Relaxed crystal structures

PbBrCl (Pnma), relaxed in HSEsol:
{"group": "Pnma", "cell": {"a": 7.702, "b": 4.553, "c": 9.159}, "sites": [["Pb", "4c", 0.2485, 0.25, 0.1021], ["Br", "4c", 0.4731, 0.25, 0.8341], ["Cl", "4c", 0.3588, 0.25, 0.4315]]}

PbBrF (P4/nmm), relaxed in HSEsol:
{"group": "P4/nmm", "origin": 2, "cell": {"a": 4.136, "c": 7.569}, "sites": [["Pb", "2c", 0.25, 0.25, 0.192], ["F", "2a", 0.75, 0.25, 0], ["Br", "2c", 0.25, 0.25, 0.6496]]}

BiOBr (P4/nmm), relaxed in HSEsol:
{"group": "P4/nmm", "origin": 2, "cell": {"a": 3.877, "c": 8.388}, "sites": [["Bi", "2c", 0.25, 0.25, 0.1473], ["O", "2a", 0.75, 0.25, 0], ["Br", "2c", 0.25, 0.25, 0.6677]]}

LuOBr (P4/nmm), relaxed in HSEsol:
{"group": "P4/nmm", "origin": 2, "cell": {"a": 3.732, "c": 8.547}, "sites": [["Lu", "2c", 0.25, 0.25, 0.1285], ["O", "2a", 0.75, 0.25, 0], ["Br", "2c", 0.25, 0.25, 0.6804]]}

LuOBr (P213), relaxed in HSEsol:
{"group": "P2_13", "cell": {"a": 5.99}, "sites": [["Lu", "4a", 0.0836, 0.0836, 0.0836], ["Br", "4a", 0.3505, 0.3505, 0.3505], ["O", "4a", 0.6461, 0.6461, 0.6461]]}

BiOBr (P213), relaxed in HSEsol:
{"group": "P2_13", "cell": {"a": 6.331}, "sites": [["Bi", "4a", 0.0905, 0.0905, 0.0905], ["Br", "4a", 0.3465, 0.3465, 0.3465], ["O", "4a", 0.6368, 0.6368, 0.6368]]}

LaOBr (P213), relaxed in HSEsol:
{"group": "P2_13", "cell": {"a": 6.414}, "sites": [["La", "4a", 0.0834, 0.0834, 0.0834], ["Br", "4a", 0.3551, 0.3551, 0.3551], ["O", "4a", 0.6452, 0.6452, 0.6452]]}

LaOBr (P4/nmm), relaxed in HSEsol:
{"group": "P4/nmm", "origin": 2, "cell": {"a": 4.106, "c": 7.395}, "sites": [["La", "2c", 0.25, 0.25, 0.1603], ["O", "2a", 0.75, 0.25, 0], ["Br", "2c", 0.25, 0.25, 0.6376]]}

BiOBr (Pnma), relaxed in HSEsol:
{"group": "Pnma", "cell": {"a": 7.277, "b": 3.861, "c": 9.151}, "sites": [["Bi", "4c", 0.1755, 0.25, 0.0755], ["Br", "4c", 0.4509, 0.25, 0.8279], ["O", "4c", 0.3862, 0.25, 0.4642]]}

PbBrF (Pnma), relaxed in HSEsol:
{"group": "Pnma", "cell": {"a": 7.269, "b": 4.109, "c": 9.182}, "sites": [["Pb", "4c", 0.2009, 0.25, 0.0914], ["Br", "4c", 0.4593, 0.25, 0.8239], ["F", "4c", 0.3833, 0.25, 0.4664]]}

HfNBr (R-3m), relaxed in HSEsol:
{"group": "R-3m", "cell": {"a": 3.587, "c": 30.385}, "sites": [["Hf", "6c", 0, 0, 0.1245], ["N", "6c", 0, 0, 0.1948], ["Br", "6c", 0, 0, 0.3933]]}

HgBrF (Pnma), relaxed in HSEsol:
{"group": "Pnma", "cell": {"a": 6.192, "b": 4.233, "c": 11.341}, "sites": [["Hg", "4c", 0.2362, 0.25, -0.0275], ["Br", "4c", 0.5603, 0.25, 0.8518], ["F", "4c", 0.461, 0.25, 0.4245]]}

CdBrF (Pnma), relaxed in HSEsol:
{"group": "Pnma", "cell": {"a": 6.27, "b": 3.764, "c": 11.612}, "sites": [["Cd", "4c", 0.2394, 0.25, 0.0037], ["Br", "4c", 0.5711, 0.25, 0.8563], ["F", "4c", 0.4077, 0.25, 0.4309]]}

HfNBr (Pmmn), relaxed in HSEsol:
{"group": "Pmmn", "origin": 2, "cell": {"a": 4.083, "b": 3.543, "c": 9.024}, "sites": [["Hf", "2b", 0.25, 0.75, 0.0952], ["N", "2a", 0.25, 0.25, 0.9671], ["Br", "2a", 0.25, 0.25, 0.3237]]}
